Relaxed structures: amorphous Fe61Co19B15W5

A learned potential made each cell by melting and quenching, and DFT then relaxed it at 0 K.

A cell of the glass, with its volume free (15 B, 19 Co, 61 Fe and 5 W atoms), relaxed in r2SCAN:
100
Lattice="10.3219 0 0 0 10.3219 0 0 0 10.3219" pbc="T T T"
Fe 6.132 3.697 0.215
Fe 5.547 1.296 0.348
Fe 8.288 1.734 0.454
Fe 2.513 9.032 0.531
Co 3.975 5.014 0.737
Fe 6.268 6.514 0.729
Fe 8.629 9.56 0.841
Fe 0.374 0.353 0.865
Co 5.485 8.9 0.931
B 3.997 0.146 1.204
Fe 0.077 5.304 1.28
Fe 8.014 4.691 1.425
Fe 8.761 7.18 1.377
Fe 0.919 2.656 1.629
W 3.889 2.667 1.702
Fe 2.135 6.566 1.678
B 2.253 4.321 1.939
Fe 6.96 0.134 2.087
Co 0.742 8.506 2.055
Fe 2.266 0.584 2.253
B 8.919 0.975 2.291
Co 6.661 2.455 2.304
Fe 4.639 6.782 2.411
Fe 5.717 4.571 2.479
Fe 9.193 3.11 2.717
Fe 3.453 8.847 2.783
Co 4.942 0.459 3.099
Fe 7.211 6.324 3.105
Fe 5.993 8.446 3.347
B 9.022 5.105 3.358
Fe 8.959 9.466 3.372
Co 0.2 1.064 3.461
Fe 0.855 4.87 3.453
Fe 9.904 7.034 3.495
Co 2.364 2.76 3.688
W 3.508 4.955 3.704
B 0.488 2.91 4.047
Co 2.287 7.117 4.016
Fe 7.789 1.466 4.208
Fe 4.943 2.823 4.201
B 7.867 7.882 4.225
Fe 7.457 3.895 4.306
B 4.403 7.241 4.348
W 1.09 9.279 4.392
Fe 3.002 0.659 4.496
Co 5.674 5.344 4.872
Fe 7.074 9.723 5.055
Fe 8.308 6.026 5.19
Fe 9.669 3.934 5.363
Fe 3.716 8.909 5.4
Fe 5.2 0.909 5.619
B 3.13 2.416 5.647
Co 0.594 6.298 5.567
Co 1.15 1.759 5.665
Fe 1.773 4.25 5.665
Fe 6.217 7.497 5.713
Fe 9.231 8.231 5.682
Fe 9.438 0.482 5.845
B 8.19 2.588 5.963
B 1.906 7.722 6.035
Co 4.032 4.16 6.242
Co 3.77 6.555 6.164
Fe 6.182 3.046 6.439
Fe 1.11 9.543 6.701
B 9.512 5.844 6.865
Co 7.359 0.974 6.965
B 4.233 2.389 7.025
Fe 3.097 0.555 7.146
Fe 5.386 9.4 7.146
B 1.865 6.337 7.215
Fe 8.178 4.306 7.307
Fe 5.772 5.394 7.314
Co 9.611 2.427 7.439
Fe 7.813 9.066 7.361
B 0.73 1.042 7.525
Fe 7.856 6.784 7.453
Fe 2.188 2.767 7.708
Fe 0.598 4.668 7.761
Fe 0.077 7.667 7.763
W 2.93 8.189 8
Co 5.256 1.23 8.19
Fe 3.318 5.322 8.318
Fe 5.651 7.507 8.601
Fe 9.326 0.137 8.714
Co 7.227 2.515 8.782
Co 4.404 3.344 8.981
Fe 1.509 10.076 8.974
Fe 7.274 5.34 9.272
Fe 9.561 5.966 9.317
Fe 6.851 10.14 9.349
Fe 0.495 1.995 9.432
B 5.17 5.482 9.431
Co 4.275 9.76 9.403
Fe 1.659 6.523 9.5
Fe 7.981 7.943 9.518
Fe 9.215 3.689 9.838
Fe 2.933 1.391 10.024
W 1.955 3.946 10.078
Fe 0.115 8.291 10.132
Fe 3.943 7.206 10.247

A cell of the glass, with its volume free (15 B, 19 Co, 61 Fe and 5 W atoms), relaxed in r2SCAN:
100
Lattice="10.3107 0 0 0 10.3107 0 0 0 10.3107" pbc="T T T"
Fe 10.296 9.759 0.16
Fe 1.139 5.279 0.27
Co 2.527 0.45 0.4
W 2.212 7.986 0.755
Co 3.393 2.942 0.942
Fe 9.657 3.746 0.878
B 6.609 7.591 1.002
Co 8.351 8.626 0.977
Fe 8.042 0.872 1.109
Fe 7.18 3.155 1.232
Fe 0.564 1.383 1.411
Fe 5.239 1.606 1.425
W 3.434 5.556 1.409
Fe 8.893 6.177 1.433
B 10.27 8.111 1.524
Fe 6.452 5.56 1.634
B 5.131 3.914 1.675
Co 4.776 7.747 1.768
Fe 3.802 9.824 2.119
Fe 1.51 3.464 2.375
Fe 1.041 6.507 2.37
Fe 6.309 9.885 2.355
B 8.202 4.337 2.548
Fe 1.303 9.556 2.549
B 2.777 1.456 2.642
Co 9.347 2.498 2.811
Fe 9.19 10.094 2.923
Fe 3.89 3.364 3.166
W 6.982 7.723 3.202
Co 10.004 4.983 3.301
Fe 7.319 1.603 3.351
Fe 2.902 7.629 3.375
Fe 9.442 7.69 3.438
Fe 6.253 3.759 3.544
Fe 4.85 5.844 3.501
Co 0.786 1.273 3.872
Fe 2.299 5.042 4.05
Fe 7.848 5.725 4.043
W 4.856 1.158 4.056
B 0.487 3.403 4.181
Fe 4.808 8.719 4.326
Fe 2.699 10.258 4.386
Fe 8.552 3.555 4.702
Fe 7.378 9.895 4.724
Fe 2.448 2.575 4.861
Fe 0.959 6.982 4.939
Co 10.124 9.279 5.074
Fe 9.139 1.233 5.315
Co 5.82 6.77 5.407
Fe 4.511 4.045 5.454
Fe 3.488 6.542 5.499
Fe 6.645 2.33 5.571
Fe 8.25 7.542 5.82
Co 9.85 5.279 5.872
B 5.83 0.495 6.011
Co 2.294 8.715 5.972
B 4.275 9.917 6.038
Co 0.332 3.04 6.079
Fe 6.907 4.87 6.167
Fe 1.122 0.657 6.282
Fe 4.104 1.741 6.474
Co 6.199 8.881 6.508
Fe 2.199 4.821 6.688
Co 10.27 7.788 7.015
B 2.052 7.025 7.055
Fe 8.385 3.225 7.187
W 7.646 0.744 7.402
Fe 4.103 7.989 7.408
B 9.886 1.719 7.468
B 3.829 3.513 7.512
Co 2.062 2.547 7.553
Fe 4.621 5.429 7.563
Co 6.492 6.871 7.614
Fe 2.936 0.05 7.682
Fe 5.875 3.095 7.758
Fe 8.676 5.867 7.802
Fe 9.803 9.872 7.871
Fe 5.292 0.148 8.039
Co 0.757 5.957 8.244
B 6.543 5.058 8.39
Fe 7.962 8.51 8.422
Fe 0.055 3.771 8.503
B 5.77 8.477 8.562
Fe 1.62 8.685 8.575
Fe 1.092 0.982 8.928
Fe 3.919 1.906 9.129
Co 2.928 4.32 9.149
Fe 2.825 6.611 9.06
Fe 9.187 1.79 9.489
Fe 7.876 4 9.494
Fe 6.603 1.639 9.57
B 8.265 10.203 9.602
B 9.479 5.371 9.743
Fe 10.011 7.447 9.716
Fe 4.008 9.174 9.711
Fe 7.541 6.52 9.783
Fe 5.078 6.776 9.799
Fe 5.254 4.144 9.899
Co 1.417 2.867 10.134
Fe 6.324 9.438 10.287

A cell of the glass, with its volume free (15 B, 19 Co, 61 Fe and 5 W atoms), relaxed in r2SCAN:
100
Lattice="10.3359 0 0 0 10.3359 0 0 0 10.3359" pbc="T T T"
Fe 7.762 0.616 0.147
B 4.26 3.893 0.097
Fe 8.793 6.194 0.261
W 8.321 3.213 0.404
Fe 2.976 2.207 0.55
Co 6.355 6.935 0.886
Fe 1.122 6.186 1.077
Co 5.775 9.985 1.081
Co 0.292 2.293 1.285
Co 4.102 5.662 1.255
Fe 8.119 8.401 1.334
W 1.99 8.852 1.471
Fe 9.925 9.991 1.459
B 4.632 1.332 1.704
Fe 4.407 8.094 1.661
B 8.806 1.547 1.778
Fe 2.095 4.042 1.955
Fe 7.456 4.941 1.975
Co 4.65 3.566 2.088
Fe 9.983 4.596 2.092
B 3.784 10.203 2.068
Fe 1.789 0.857 2.279
W 6.649 2.248 2.319
Co 9.916 7.275 2.483
Fe 7.652 0.028 2.56
B 7.609 7.002 2.809
Fe 2.666 6.815 2.86
Co 5.689 5.939 3.106
Fe 6.161 8.5 3.156
Fe 9.895 0.824 3.432
Fe 3.462 2.029 3.443
Fe 8.806 3.01 3.383
Fe 5.31 0.431 3.62
B 6.812 4.017 3.761
Fe 0.819 8.907 3.755
Fe 1.006 3.015 3.947
Fe 0.807 5.68 3.926
Fe 8.625 8.821 3.935
Fe 3.373 4.714 3.996
Fe 3.278 9.288 3.971
W 8.535 5.534 4.214
Co 1.668 0.815 4.666
Co 7.609 0.909 4.713
Fe 4.447 7.123 4.691
Fe 5.231 2.834 4.935
Fe 7.052 7.4 5.047
B 9.489 1.964 5.073
Fe 5.897 5.191 5.323
Fe 2.063 7.244 5.29
B 1.702 4.565 5.427
Fe 5.63 9.291 5.488
Co 9.871 10.245 5.559
Co 2.828 2.868 5.728
Fe 7.594 3.282 5.719
Co 9.969 3.849 5.666
Fe 9.894 7.844 5.701
Fe 3.832 0.767 5.788
B 3.717 8.614 5.95
Fe 3.742 5.038 6.435
Fe 1.829 9.493 6.395
Fe 6.18 1.1 6.629
Fe 0.455 5.842 6.636
Fe 0.759 1.721 6.7
Fe 7.844 9.238 6.717
W 8.055 5.788 6.789
Co 8.692 1.493 6.906
Fe 5.488 7.218 7.029
B 0.961 7.819 7.304
Fe 1.624 3.936 7.482
Co 3.065 7.294 7.48
Co 6.038 4.393 7.568
Fe 4.229 9.603 7.667
Fe 9.424 3.493 7.957
Fe 10.086 9.771 7.956
Co 2.606 1.048 8.106
Fe 9.341 7.481 8.137
B 2.721 5.477 8.19
B 8.011 0.322 8.36
B 4.679 1.245 8.394
Fe 3.972 3.181 8.446
Fe 7.101 2.42 8.535
B 9.395 5.478 8.563
B 7.808 4.583 8.834
Fe 2.033 8.905 8.849
Fe 0.97 6.369 8.917
Co 6.929 6.542 8.902
Fe 6.079 10.304 8.908
Fe 4.59 5.71 9.009
Co 9.557 1.428 9.275
Co 1.305 2.568 9.253
Fe 7.77 8.725 9.357
Fe 5.108 8.178 9.461
Fe 2.461 4.644 9.946
Fe 0.103 4.338 10.02
Fe 1.201 0.383 10.091
Fe 6.222 4.485 10.236
Fe 2.98 7.21 10.2
Fe 0.003 8.241 10.227
Fe 3.772 10.322 10.19
Fe 5.446 2.108 10.251

A cell of the glass, with its volume free (15 B, 19 Co, 61 Fe and 5 W atoms), relaxed in r2SCAN:
100
Lattice="10.3114 0 0 0 10.3114 0 0 0 10.3114" pbc="T T T"
Fe 7.194 2.591 0.081
Fe 3.52 7.828 0.195
Fe 0.004 2.611 0.292
B 5.453 3.721 0.466
B 7.019 4.615 0.63
W 5.938 8.57 0.937
Fe 8.617 8.279 0.996
Co 5.417 5.868 1.105
Fe 5.807 1.035 1.165
Fe 8.624 1.082 1.193
Fe 2.09 6.097 1.181
Co 10.261 4.876 1.253
Fe 1.79 1.122 1.535
Fe 3.933 2.482 1.508
Fe 3.862 9.942 1.574
Fe 1.801 3.675 1.689
Co 8.529 3.524 1.819
Fe 8.135 5.918 1.923
Co 2.025 8.661 1.879
Co 0.147 7.225 1.984
Fe 10.141 9.752 2.148
Co 6.182 3.665 2.334
Fe 4.213 7.453 2.555
Fe 3.741 4.794 2.69
Fe 7.733 9.831 2.693
Fe 10.009 2.082 2.942
Fe 6.905 7.705 3.11
B 3.438 0.822 3.2
Fe 7.279 1.726 3.35
Fe 5.37 9.99 3.434
Fe 0.017 5.267 3.528
B 0.907 8.675 3.552
Fe 1.414 0.385 3.729
Co 1.992 6.964 3.717
Fe 4.819 2.343 3.787
Fe 2.445 2.6 3.81
W 6.009 5.575 3.866
Fe 9.235 7.94 3.929
B 8.274 6.06 4
Fe 8.295 4.012 4.172
B 3.807 6.248 4.327
Fe 3.095 9.067 4.259
B 6.384 3.395 4.614
Co 2.092 4.802 4.636
Fe 5.154 7.867 4.81
Fe 9.497 0.162 4.872
B 5.99 1.09 5.084
W 0.24 3.009 5.204
Fe 7.039 9.555 5.183
Fe 4.351 4.441 5.285
Fe 3.939 0.712 5.368
B 1.142 6.437 5.504
Co 7.417 7.09 5.516
Fe 1.033 8.568 5.573
Fe 7.814 1.973 5.689
Fe 9.461 5.669 5.8
Fe 1.465 0.889 5.959
Fe 2.838 2.882 6.243
Co 3.062 6.91 6.219
Co 6.955 4.469 6.301
Fe 9.082 8.368 6.385
B 2.684 9.591 6.372
Fe 5.294 2.609 6.454
Co 5.583 6.347 6.63
B 9.771 1.483 6.66
Fe 4.599 8.909 6.83
Fe 1.52 4.78 6.952
Fe 9.092 3.631 7.141
Co 5.922 0.483 7.234
Fe 8.274 0.093 7.258
Fe 4.085 4.795 7.615
W 0.566 7.081 7.623
Co 6.784 8.434 7.728
Fe 0.502 9.992 7.741
Co 8.102 6.244 7.767
Fe 3.224 0.896 7.895
Fe 0.937 2.482 7.862
Fe 7.175 2.368 8.042
B 9.904 5.206 8.08
Fe 2.662 8.545 8.191
B 2.754 3.47 8.313
Fe 4.948 7.056 8.748
Co 9.2 1.608 8.814
Fe 6.216 4.642 8.819
Fe 8.942 8.414 8.829
Co 2.64 6.278 8.86
Fe 4.854 2.398 9.131
Fe 4.773 9.728 9.262
B 0.922 1.089 9.36
Fe 8.637 4.268 9.506
Fe 1.131 4.54 9.472
W 7.295 10.182 9.689
Fe 2.409 2.349 9.892
Fe 9.706 6.377 9.95
Co 2.27 10.024 9.94
Fe 7.236 6.685 9.962
Fe 0.958 8.116 10.088
Fe 3.641 4.542 10.194
Co 10.002 10.1 10.154
B 3.857 0.965 10.304
